Relaxed structures: amorphous Sb45P15As10Te30

A learned potential made each cell by melting and quenching, and DFT then relaxed it at 0 K.

A cell of the glass, with its volume free (10 As, 15 P, 45 Sb and 30 Te atoms), relaxed in r2SCAN+rVV10:
100
Lattice="14.6217 0 0 0 14.6217 0 0 0 14.6217" pbc="T T T"
Sb 9.458 0.079 0.093
Sb 0.915 10.766 0.506
Te 0.15 4.444 0.647
Sb 4.607 3.829 0.688
Te 2.861 1.569 0.772
Sb 10.273 7.426 1.409
Sb 4.109 11.683 1.4
P 9.415 4.9 1.475
Te 7.173 6.068 1.54
Sb 4.864 8.875 1.571
Sb 10.63 11.634 1.633
Te 6.742 2.139 1.703
Sb 8.142 10.003 1.736
P 13.574 13.518 1.712
Sb 2.192 7.725 1.89
Sb 13.147 7.787 1.951
Te 6.757 12.525 2.041
As 14.436 0.929 2.548
Sb 12.402 2.686 2.644
As 0 11.712 2.848
Te 3.483 5.637 3.311
Te 10.045 1.237 3.403
Sb 12.437 10.178 3.415
Sb 11.406 13.448 3.912
Te 4.067 0.149 4.124
Sb 6.851 5.917 4.426
Sb 10.376 7.622 4.382
Te 8.012 9.22 4.452
Sb 2.284 2.308 4.681
Te 9.49 4.975 4.801
Te 5.719 3.268 4.903
Sb 14.115 5.751 4.855
Te 1.629 9.03 4.874
As 0.117 0.76 5.002
Te 4.061 10.966 5.172
Sb 7.649 14.169 5.215
Sb 2.078 13.11 5.263
Sb 13.322 3.027 5.551
Sb 2.198 6.363 5.819
Sb 9.842 12.467 6.115
P 5.866 12.589 6.344
Sb 7.715 2.182 6.625
As 13.769 12.587 7.098
P 7.022 10.921 7.2
Te 12.813 6.34 7.278
Sb 13.212 9.948 7.396
As 11.701 13.948 7.413
Sb 2.818 2.225 7.526
Sb 5.2 9.081 7.476
Sb 4.783 4.906 7.65
Te 7.418 7.226 7.922
Te 11.03 2.358 7.996
Sb 1.425 10.051 8.002
Sb 2.637 13.882 8.019
P 5.208 13.906 7.994
Sb 9.594 9.112 8.07
Te 9.368 4.706 8.285
Te 0.353 3.009 8.423
Sb 0.999 7.152 8.591
P 7.75 12.01 8.927
Sb 6.056 2.603 9.048
P 9.375 1.069 9.468
P 11.629 12.983 9.542
Sb 14.187 13.52 9.635
Te 3.537 6.285 9.758
Sb 10.961 7.262 9.838
As 5.772 12.723 9.988
Te 4.471 9.747 10.107
P 8.784 10.482 10.106
P 7.879 4.059 10.22
Te 12.634 9.576 10.262
Te 1.047 11.304 10.652
P 10.755 14.588 10.767
As 6.903 0.014 11.147
Sb 7.047 8.854 11.119
P 9.018 2.446 11.151
Sb 2.784 3.245 11.319
P 11.016 3.433 11.332
Te 13.837 5.418 11.288
Sb 0.301 8.037 11.344
Te 2.969 0.374 11.395
As 12.424 1.53 11.392
Sb 8.939 13.211 12.226
Te 5.317 3.67 12.537
Te 9.851 7.736 12.551
Te 13.075 13.023 12.826
Sb 4.271 11.85 13.144
Sb 5.137 0.079 13.218
Te 6.936 10.924 13.172
Sb 10.956 10.283 13.341
Sb 0.991 2.362 13.47
P 11.078 3.583 13.539
Te 4.711 8.027 13.518
Sb 12.631 5.668 13.81
Sb 12.165 1.016 14.049
As 7.927 2.208 13.988
P 9.101 4.383 13.959
Te 2.446 6.348 13.954
Sb 13.436 9.108 14.022
As 0.458 13.331 14.452

A cell of the glass, with its volume free (10 As, 15 P, 45 Sb and 30 Te atoms), relaxed in r2SCAN+rVV10:
100
Lattice="14.5061 0 0 0 14.5061 0 0 0 14.5061" pbc="T T T"
Te 11.663 12.383 0.141
P 2.879 4.564 0.206
Sb 1.126 13.737 0.232
Sb 14.195 11.152 0.251
As 6.562 4.077 0.403
Sb 10.979 3.309 0.505
Sb 9.936 10.07 0.618
Sb 8.458 0.182 0.711
Te 7.839 7.539 0.651
Sb 6.538 12.51 0.657
P 4.023 1.211 0.812
Sb 0.613 5.924 0.765
Te 2.006 8.396 1.119
Sb 13.325 0.507 1.593
As 5.28 2.8 2.042
Te 11.986 8.563 2.071
Te 10.395 5.576 2.223
Te 14.461 2.996 2.355
Sb 4.725 6.776 2.561
P 13.569 10.396 2.617
Sb 8.455 11.488 2.742
Sb 6.164 9.284 2.919
Sb 10.549 13.626 2.977
Sb 7.193 1.257 3.114
Te 2.964 11.361 3.063
Sb 10.061 2.971 3.259
Te 5.167 13.726 3.411
Te 6.804 5.212 3.802
Sb 1.129 9.09 3.763
As 14.504 13.953 3.776
Sb 2.899 4.166 4.258
Te 13.803 6.566 4.423
Sb 12.575 11.986 4.412
Sb 8.2 7.69 4.452
Sb 12.68 3.265 4.555
Te 3.234 7.053 4.971
Sb 2.619 0.857 5.081
Te 10.364 10.021 5.203
P 13.513 0.868 5.357
Sb 4.986 9.994 5.422
Te 9.534 0.212 5.602
Sb 6.563 12.488 5.632
Sb 2.398 12.568 5.987
Sb 5.009 4.501 6.232
Te 9.725 5.417 6.244
P 5.9 2.049 6.257
Sb 12.156 7.789 6.35
Sb 0.947 4.189 6.471
P 0.655 1.536 6.659
Te 6.967 8.392 6.887
Sb 11.804 13.687 6.919
Te 13.925 9.989 7.06
P 4.174 1.059 7.185
As 4.622 13.266 7.352
Sb 11.192 3.08 7.82
Sb 2.218 9.176 7.867
As 7.175 2.612 8.167
Sb 10.621 11.097 8.171
Sb 0.736 13.615 8.249
Te 2.994 4.424 8.446
Sb 7.931 5.298 8.402
Sb 13.207 5.008 8.709
Te 7.917 11.752 8.715
Te 12.308 0.821 9.188
As 1.974 11.434 9.321
Te 10.775 8.008 9.397
Sb 8.588 14.452 9.48
Sb 1.116 7.159 9.741
Te 4.64 9.224 9.85
As 5.33 2.543 9.857
Te 9.591 3.639 10.163
Sb 13.509 9.16 10.222
Te 2.301 0.289 10.32
Te 0.112 3.198 10.436
Sb 4.352 12.253 10.41
P 5.425 5.986 10.71
Te 11.666 11.886 10.83
Te 6.408 0.426 11.228
As 7.156 7.573 11.171
Sb 11.772 5.623 11.265
P 6.326 4.075 11.403
As 2.799 8.303 11.54
Sb 0.929 11.113 11.751
Sb 9.776 13.701 12.047
Sb 0.032 13.941 11.994
Sb 10.169 9.061 12.1
P 4.127 6.56 12.434
Te 11.534 1.348 12.502
P 2.633 4.939 12.537
As 13.762 4.184 12.669
P 0.68 6.086 12.699
Sb 8.98 6.368 12.769
Te 12.783 8.066 12.814
Te 7.548 11.22 12.754
Te 3.447 11.771 13.108
P 4.072 1.743 13.204
P 5.031 3.759 13.187
Sb 6.027 8.869 13.35
Sb 8.497 2.661 13.678
P 2.309 2.39 14.503

A cell of the glass, with its volume free (10 As, 15 P, 45 Sb and 30 Te atoms), relaxed in r2SCAN+rVV10:
100
Lattice="14.6542 0 0 0 14.6542 0 0 0 14.6542" pbc="T T T"
Sb 13.223 2.185 0.005
P 6.128 7.397 0.493
Sb 7.235 0.303 0.678
As 2.02 0.561 0.791
Sb 9.927 13.839 0.796
Sb 3.085 4.493 0.856
P 9.045 5.867 0.892
P 8.886 9.426 0.908
As 14.249 14.437 0.89
As 5.501 11.086 1.005
Sb 7.237 3.853 1.381
Te 13.35 6.564 1.393
Sb 4.604 2.198 1.486
As 4.159 7.966 1.58
Sb 11.189 3.168 1.78
P 7.929 7.601 1.787
Sb 11.919 9.69 2.478
P 2.615 11.537 2.48
Sb 0.592 2.983 2.633
Sb 6.557 12.936 2.577
Sb 0.802 8.086 2.664
P 0.485 12.015 2.877
Sb 10.59 0.733 3.271
Sb 3.738 5.886 3.27
Sb 5.533 9.494 3.284
Sb 3.83 13.74 3.324
Sb 13.783 0.524 3.398
Sb 13.024 4.674 3.557
Te 6.398 5.204 3.706
Te 7.768 1.437 3.867
As 14.186 10.087 3.91
Te 10.416 11.618 3.942
P 3.2 10.198 4.139
Te 11.147 7.638 4.383
P 0.675 13.45 4.61
Te 2.5 2.782 4.74
Te 0.67 6.596 5.103
Sb 9.256 3.986 5.425
Sb 9.435 9.569 5.664
Sb 3.834 12.133 5.78
Te 5.162 7.522 6.036
Te 6.559 11.474 5.968
Te 11.787 2.999 6.162
Sb 7.533 0.205 6.415
Sb 13.504 8.419 6.432
Te 13.839 12.788 6.527
Te 0.525 3.11 6.692
Te 10.204 13.936 6.736
As 5.448 3.902 6.876
Te 8.943 6.443 6.944
Te 4.526 1.437 7.279
P 8.415 2.533 7.403
Te 1.622 9.377 7.412
Sb 3.46 5.52 7.787
Te 11.111 10.276 7.897
Sb 12.064 6.261 8.031
Sb 5.065 9.408 8.14
Sb 1.183 11.98 8.425
Sb 10.563 1.525 8.525
P 6.918 3.504 8.674
Sb 7.683 12.25 8.934
Sb 1.517 1.767 9.018
Te 0.046 6.194 9.302
As 10.681 8.138 9.381
Te 5.012 13.071 9.45
Sb 8.024 5.692 9.539
Te 7.354 9.63 9.844
Te 4.454 7.121 9.89
Sb 5.522 1.179 10.031
Sb 10.471 4.3 10.208
As 8.254 0.851 10.268
Te 2.958 3.84 10.256
Te 11.396 13.062 10.266
Te 13.63 2.251 10.362
Sb 1.688 8.564 10.459
Te 14.271 10.83 10.508
Sb 12.428 8.438 11.373
Te 3.52 10.651 11.528
Sb 8.866 13.211 11.531
Te 2.074 14.232 11.645
Sb 14.351 4.706 11.681
Te 8.395 2.917 11.882
Sb 11.694 5.662 12.43
As 10.635 10.197 12.51
Sb 13.035 13.558 12.502
P 8.367 7.704 12.623
Te 1.937 7.028 13.086
Sb 5.601 14.206 13.096
Sb 2.069 1.989 13.155
Sb 11.046 0.813 13.339
P 6.456 8.675 13.39
As 4.747 2.066 13.471
P 8.384 5.685 13.483
Sb 5.77 5.147 13.911
P 9.988 8.455 13.945
Sb 2.562 9.641 13.974
Sb 3.074 13.064 14.034
Te 14.283 9.551 14.139
Sb 12.172 11.469 14.317
P 7.342 10.452 14.359

A cell of the glass, with its volume free (10 As, 15 P, 45 Sb and 30 Te atoms), relaxed in r2SCAN+rVV10:
100
Lattice="14.5446 0 0 0 14.5446 0 0 0 14.5446" pbc="T T T"
Sb 12.668 3.628 0.015
P 4.096 1.798 0.27
Te 11.007 10.639 0.499
Sb 0.244 13.828 0.581
As 0.576 3.053 0.888
P 3.604 11.993 1.171
Te 10.148 1.696 1.3
Te 6.156 5.346 1.26
As 5.219 10.278 1.412
As 4.043 3.818 1.524
Sb 1.619 5.422 1.459
Te 14.009 7.472 1.552
Sb 14.273 11.173 1.572
P 3.266 0.689 2.028
Sb 10.827 8.128 1.972
Te 7.961 8.239 2.009
Sb 9.107 12.727 2.111
P 4.801 13.593 2.085
Sb 3.138 8.825 2.556
Sb 7.909 0.746 2.832
Sb 13.547 0.713 2.809
Sb 10.143 4.32 2.828
As 2.078 11.298 2.855
P 5.804 10.9 3.624
Sb 7.343 4.08 3.712
Sb 14.27 5.65 3.747
Sb 4.323 2.333 3.793
Te 11.841 13.323 3.933
Sb 8.395 10.729 4.135
Te 11.667 9.747 4.223
P 4.66 12.718 4.153
Sb 6.356 6.785 4.521
Te 1.194 0.049 4.618
Sb 11.553 2.772 4.843
As 4.614 9.212 4.785
Sb 1.625 2.889 4.88
Te 2.1 6.474 5.118
Sb 9.677 0.598 5.161
Sb 10.232 6.201 5.291
As 6.246 14.093 5.267
Sb 12.613 7.638 5.891
Te 0.653 10.497 5.974
Sb 8.303 8.078 6.271
Te 7.809 2.784 6.42
Sb 8.099 12.545 6.509
Sb 3.421 10.715 6.7
Te 13.571 0.13 6.783
Sb 5.127 5.767 7.051
Te 4.359 14.464 7.08
Sb 10.349 4.018 7.193
Te 13.522 4.574 7.245
Te 11.372 11.381 7.538
Sb 2.709 2.815 7.563
Sb 1.06 6.863 7.776
Te 6.561 10.643 7.98
Te 3.796 8.148 8.084
Te 7.529 6.346 8.405
Sb 11.289 8.703 8.41
Sb 14.315 11.619 8.449
Sb 1.086 0.708 8.75
Te 11.623 0.933 8.838
Sb 5.663 1.915 8.816
As 1.68 4.647 9.258
Te 7.693 0.022 9.375
Sb 13.733 2.81 9.62
Sb 5.437 12.788 9.715
Te 13.764 9.035 9.794
Te 2.443 11.194 9.887
Sb 10.402 12.565 10.191
P 3.65 4.366 10.581
Te 11.159 4.79 10.601
P 4.439 6.425 10.747
Te 3.84 0.769 10.86
P 2.474 7.373 11.039
Te 9.522 9.967 11.025
Te 7.094 4.265 11.256
P 5.317 9.355 11.399
Sb 10.042 2.315 11.506
Sb 8.493 6.793 11.48
As 12.693 12.269 11.641
Sb 1.391 12.623 12.122
As 5.877 11.531 12.172
P 3.297 9.051 12.282
Sb 12.122 9.743 12.413
Sb 12.716 1.659 12.459
P 3.056 4.431 12.676
Sb 12.538 5.968 12.797
P 5.148 6.297 12.916
Te 8.939 13.564 12.93
P 1.888 6.327 12.97
As 6.609 8.135 12.98
Sb 4.017 13.176 13.195
Sb 1.959 2.173 13.304
Te 0.624 10.218 13.589
Te 6.805 0.817 13.682
Sb 8.387 3.218 13.758
P 3.576 7.504 13.908
Sb 12.093 13.726 13.872
Te 9.961 6.392 13.983
Sb 8.122 11.139 14.29

A cell of the glass, with its volume free (10 As, 15 P, 45 Sb and 30 Te atoms), relaxed in r2SCAN+rVV10:
100
Lattice="14.5547 0 0 0 14.5547 0 0 0 14.5547" pbc="T T T"
P 10.481 12.08 0.028
Sb 11.497 1.508 0.126
As 7.162 7.14 0.344
P 5.508 12.255 0.28
Sb 6.033 1.416 0.611
Sb 14.289 0.828 0.773
Te 8.468 3.035 0.864
Sb 3.3 7.903 0.916
Sb 13.29 8.797 0.898
As 9.572 10.034 0.911
Te 2.944 0.032 0.989
P 7.478 13.033 0.967
Sb 2.51 4.603 1.635
Sb 6.577 4.928 1.909
Te 12.331 5.788 1.888
Sb 2.245 11.985 1.86
P 4.759 11.852 2.33
As 8.014 11.213 2.41
Sb 10.68 14.331 2.411
Sb 5.355 9.354 2.481
Te 0.852 8.6 2.849
As 2.788 2.406 3.182
As 5.34 2.344 3.28
Te 12.155 10.517 3.264
Sb 0.225 5.817 3.366
Te 13.809 2.526 3.614
Sb 10.739 4.132 3.687
Sb 10.494 8.175 3.833
Sb 8.818 1.469 3.924
Te 4.3 6.172 3.973
Te 8.368 5.717 4.103
Sb 9.766 11.999 4.239
Te 1.369 12.703 4.486
Sb 12.693 0.056 4.619
Sb 4.864 14.435 4.565
As 3.839 9.971 4.98
P 2.606 3.552 5.305
As 4.913 4.016 5.329
Te 7.488 13.869 5.428
Te 8.676 9.581 5.591
Sb 12.554 7.559 5.778
Sb 1.237 10.147 5.894
Te 10.651 1.3 6.163
P 2.334 1.515 6.174
Sb 14.049 3.942 6.176
Sb 11.37 4.977 6.395
Te 12.354 11.712 6.45
Sb 4.926 8.174 6.607
P 4.443 1.313 6.744
Sb 4.438 12.043 6.672
Te 13.669 1.428 7.584
Te 2.373 7.374 7.564
Sb 6.239 5.161 7.727
Sb 11.202 9.321 7.695
Te 8.034 3.012 7.767
P 0.982 13.071 8.045
Sb 6.37 10.481 8.119
P 1.551 1.979 8.186
As 2.367 11.2 8.158
P 4.231 14.447 8.469
Sb 3.936 3.679 8.805
Sb 11.729 13.284 8.792
P 2.129 0.079 9.197
Te 13.718 9.33 9.237
Te 10.188 6.494 9.308
Te 0.141 5.023 9.471
Sb 7.863 13.909 9.578
Te 9.755 11.638 9.968
Sb 14.069 12.084 10.034
Sb 5.459 1.549 10.081
Sb 9.711 3.535 10.13
Sb 3.353 7.807 10.192
Te 6.358 6.244 10.483
Sb 13.13 2.56 10.786
Sb 6.34 11.663 10.807
Sb 2.561 5.099 11
Sb 12.813 6.716 11.192
Sb 8.711 7.936 11.289
Te 3.687 12.555 11.254
Te 8.939 0.888 11.745
Sb 1.502 1.933 11.773
Sb 1.365 9.258 11.84
Sb 7.37 3.989 11.86
Sb 11.836 0.084 12.171
Sb 11.844 11.32 12.504
Sb 4.258 0.51 12.555
Te 11.812 4.286 12.642
P 5.072 9.347 12.826
Te 0.345 14.07 12.804
Te 11.192 8.481 12.982
Te 0.403 7.038 13.314
Sb 8.952 5.907 13.373
As 5.102 7.076 13.557
P 8.151 10.321 13.587
P 8.516 12.532 13.637
As 3.037 10.025 13.796
Te 4.698 3.655 14.119
Te 0.542 3.336 14.262
Te 14.138 11.253 14.329
P 6.191 10.165 14.496

A cell of the glass, with its volume free (10 As, 15 P, 45 Sb and 30 Te atoms), relaxed in r2SCAN+rVV10:
100
Lattice="14.5448 0 0 0 14.5448 0 0 0 14.5448" pbc="T T T"
Te 2.022 5.307 0.094
Sb 12.132 3.411 0.315
Te 9.787 10.178 0.426
As 5.942 4.633 0.63
P 4.695 10.751 0.623
P 4.037 6.594 0.82
Sb 9.887 14.136 0.889
P 2.722 9.862 1.057
Te 4.284 14.07 1.195
Sb 2.978 1.998 1.379
Te 9.867 4.85 1.385
Te 12.289 7.587 1.47
Sb 11.854 11.853 1.528
As 6.727 7.897 1.901
Te 7.537 1.332 2.166
P 3.16 8.068 2.228
Te 12.206 1.498 2.361
Sb 13.651 5.328 2.621
Sb 13.872 9.579 2.753
Sb 5.321 3.358 3
Sb 8.486 9.796 2.951
As 5.204 10.901 2.957
P 5.028 8.596 3.379
Sb 2.57 11.404 3.42
Sb 9.215 3.197 3.653
Sb 0.075 1.93 3.789
Sb 10.241 7.756 4.001
Te 2.932 4.933 4.093
Te 10.701 11.997 4.138
Te 14.302 13.708 4.066
Sb 0.748 7.275 4.186
Te 7.272 5.14 4.318
Te 3.799 0.833 4.776
Sb 11.883 5.09 4.962
Te 7.986 13.9 5.094
Sb 12.123 9.695 5.171
Sb 2.663 9.273 5.521
Sb 2.071 13.238 5.841
Sb 10.754 1.008 5.876
Te 8.273 8.248 6.095
Sb 6.42 11.128 6.055
Te 13.222 2.666 6.224
P 4.108 5.73 6.167
Te 13.416 6.986 6.386
Sb 6.909 1.543 6.521
P 2.994 2.537 6.452
P 4.777 3.778 7.022
As 9.213 2.874 7.089
Te 0.779 10.614 7.127
Sb 9.013 12.125 7.314
P 2.459 6.303 7.525
Te 4.948 9.104 7.455
Te 4.653 12.974 7.588
Sb 10.329 9.386 7.867
Sb 0.643 0.221 8.016
P 1.197 4.555 8.063
Te 11.37 13.934 8.054
P 2.928 1.372 8.331
Sb 7.873 5.885 8.622
Te 11.708 4.589 8.819
P 4.462 3.966 9.236
Sb 3.379 10.978 9.244
As 3.991 6.279 9.32
Sb 6.829 0.832 9.415
P 2.398 3.209 9.406
Sb 9.459 2.06 9.649
Sb 7.363 12.537 9.637
Sb 14.176 8.574 9.71
Te 12.597 11.033 9.664
Sb 10.243 7.009 9.833
As 0.41 5.726 9.92
Sb 6.497 7.976 10.112
Te 1.243 13.061 10.249
As 13.891 1.624 10.502
As 7.793 4 10.569
Sb 13.143 4.132 11.185
Sb 3.483 0.002 11.329
As 2.482 6.145 11.253
Sb 2.067 8.84 11.422
Te 9.559 12.929 11.471
Te 8.72 9.057 11.632
Te 4.893 11.623 11.702
Sb 1.508 2.215 12
Te 12.749 7.65 12.088
Sb 9.624 5.031 12.217
Sb 11.739 10.356 12.26
Sb 6.025 6.146 12.405
Sb 12.913 14.445 12.354
Te 6.522 0.829 12.758
Sb 10.612 1.428 13.289
As 8.34 7.05 13.407
P 4.516 7.867 13.61
Te 14.22 11.287 13.555
Sb 2.622 13.024 13.645
Sb 4.106 3.408 13.673
Sb 7.822 12.935 13.722
Sb 0.727 8.663 14.017
Sb 7.993 3.077 14.159
Te 0.504 0.61 14.275
P 6.07 9.154 14.521
